Relaxed point defects in Ca2Y3Ge3 (P63/mcm)

Each is one defect in a periodic cell, named by the atoms that it adds and removes. Nearby atoms may have rearranged, and its site needn't be the most stable one. Unless it was free, the lattice is the bulk crystal's, which may come from another functional.

One Ca vacancy (Ca11Ge18Y18, net moment 4.5 μB), relaxed in r2SCAN:
47
Lattice="8.6032 0 -6.4524 -4.3016 7.4506 -6.4524 4.3016 7.4506 6.4524" pbc="T T T"
Y 5.425 9.466 -8.155
Ge 6.95 2.733 -8.069
Y 2.061 7.441 -8.093
Ge 7.495 7.516 -8.069
Ge 6.971 12.076 -8.121
Ge -1.039 7.459 -8.049
Y 5.525 5.39 -7.9
Ca 0.067 9.896 -6.452
Ca 0 4.967 -6.389
Y 7.43 2.089 -5.004
Y 6.698 7.422 -5.004
Ge 5.94 10.272 -4.856
Ge 1.624 12.071 -4.856
Ge 1.63 2.826 -4.784
Ge 5.842 4.653 -4.836
Ge 1.039 7.45 -4.784
Y 3.189 9.396 -4.812
Y 7.475 12.965 -4.812
Y 3.118 5.47 -4.75
Y -1.995 7.416 -4.75
Ca 8.603 4.967 -3.494
Ca 4.302 2.472 -3.226
Ca 0.01 9.94 -3.226
Ca 8.593 9.94 -3.226
Ca 4.302 12.418 -3.226
Ca 0 4.967 -2.958
Ge 6.973 2.826 -1.669
Y 5.485 5.47 -1.702
Ge 7.564 7.45 -1.669
Y 10.598 7.416 -1.702
Ge 2.762 4.653 -1.617
Y 5.414 9.396 -1.64
Ge 2.663 10.272 -1.597
Ge 6.979 12.071 -1.597
Y 1.129 12.965 -1.64
Y 1.173 2.089 -1.448
Y 1.906 7.422 -1.448
Ca 8.603 4.967 -0.063
Ca 8.536 9.896 0
Ca 0 10.011 0
Y 3.079 5.39 1.448
Ge 1.653 2.733 1.617
Y 6.543 7.441 1.64
Ge 1.109 7.516 1.617
Ge 9.642 7.459 1.597
Y 3.178 9.466 1.702
Ge 1.632 12.076 1.669

One Y vacancy (Ca12Ge18Y17, net moment 3.5 μB), relaxed in r2SCAN:
47
Lattice="8.6032 0 -6.4524 -4.3016 7.4506 -6.4524 4.3016 7.4506 6.4524" pbc="T T T"
Ge -1.079 7.451 -8.314
Ge 6.964 2.815 -8.102
Y 5.438 5.469 -8.054
Y 5.438 9.432 -8.054
Ge 6.964 12.086 -8.102
Ge 2.657 4.645 -8.026
Y 2.001 7.451 -7.961
Ge 7.552 7.451 -7.847
Ca -0.191 5.159 -6.421
Ca -0.191 9.742 -6.421
Y 7.454 2.046 -4.872
Ge 1.242 7.451 -4.869
Y 7.454 12.855 -4.872
Ge 5.918 4.633 -4.85
Y 3.139 5.401 -4.817
Y 6.576 7.451 -4.822
Ge 9.653 7.451 -4.828
Y 3.139 9.5 -4.817
Ge 5.918 10.268 -4.85
Ca -0.153 5.195 -3.281
Ca -0.153 9.707 -3.281
Ca 4.344 2.474 -3.235
Ca 8.568 4.951 -3.234
Ca 8.568 9.95 -3.234
Ca 4.344 12.427 -3.235
Y 1.13 2.031 -1.747
Ge 2.653 4.617 -1.655
Y 10.585 7.451 -1.704
Ge 2.653 10.284 -1.655
Y 1.13 12.87 -1.747
Ge 6.958 2.806 -1.573
Y 5.414 5.456 -1.573
Y 2.075 7.451 -1.63
Ge 7.536 7.451 -1.613
Y 5.414 9.445 -1.573
Ca 0.022 4.952 -0.013
Ca 8.605 4.979 -0.015
Ca 0.022 9.949 -0.013
Ca 8.605 9.922 -0.015
Ge 1.558 2.841 1.628
Ge 5.89 4.624 1.581
Y 3.13 5.427 1.6
Y 6.559 7.451 1.582
Ge 9.723 7.451 1.574
Y 3.13 9.474 1.6
Ge 5.89 10.277 1.581
Ge 1.558 12.06 1.628

One Ge vacancy (Ca12Ge17Y18, net moment 2.8 μB), relaxed in r2SCAN:
47
Lattice="8.6032 0 -6.4524 -4.3016 7.4506 -6.4524 4.3016 7.4506 6.4524" pbc="T T T"
Y 2.157 7.451 -8.224
Ge 6.968 2.834 -8.066
Y 5.376 5.573 -8.073
Y 5.376 9.328 -8.073
Ge 6.968 12.067 -8.066
Ge -0.993 7.451 -8.003
Ca 4.29 2.496 -6.46
Ca 8.582 4.972 -6.45
Ca 8.582 9.929 -6.45
Y 3.272 5.562 -4.856
Y 6.468 7.451 -4.851
Y 3.272 9.339 -4.856
Y 7.494 1.916 -4.819
Ge 1.645 2.866 -4.832
Ge 5.943 4.586 -4.837
Y -2.222 7.451 -4.766
Ge 9.639 7.451 -4.834
Ge 5.943 10.315 -4.837
Ge 1.645 12.035 -4.832
Y 7.494 12.985 -4.819
Ca 4.289 2.485 -3.228
Ca 0.002 4.942 -3.198
Ca 8.598 4.969 -3.224
Ca 8.598 9.932 -3.224
Ca 0.002 9.959 -3.198
Ca 4.289 12.416 -3.228
Y 5.391 5.547 -1.662
Ge -0.97 7.451 -1.7
Y 5.391 9.354 -1.662
Y 1.129 1.942 -1.583
Ge 6.935 2.863 -1.624
Ge 2.641 4.6 -1.603
Ge 7.581 7.451 -1.608
Y 10.637 7.451 -1.601
Ge 2.641 10.301 -1.603
Ge 6.935 12.038 -1.624
Y 1.129 12.959 -1.583
Y 2.103 7.451 -1.494
Ca 4.318 2.495 -0.025
Ca 8.592 4.954 -0.007
Ca 4.318 12.406 -0.025
Ge 1.659 2.844 1.608
Y 3.181 5.492 1.641
Y 6.544 7.451 1.606
Ge 9.607 7.451 1.6
Y 3.181 9.409 1.641
Ge 1.659 12.057 1.608
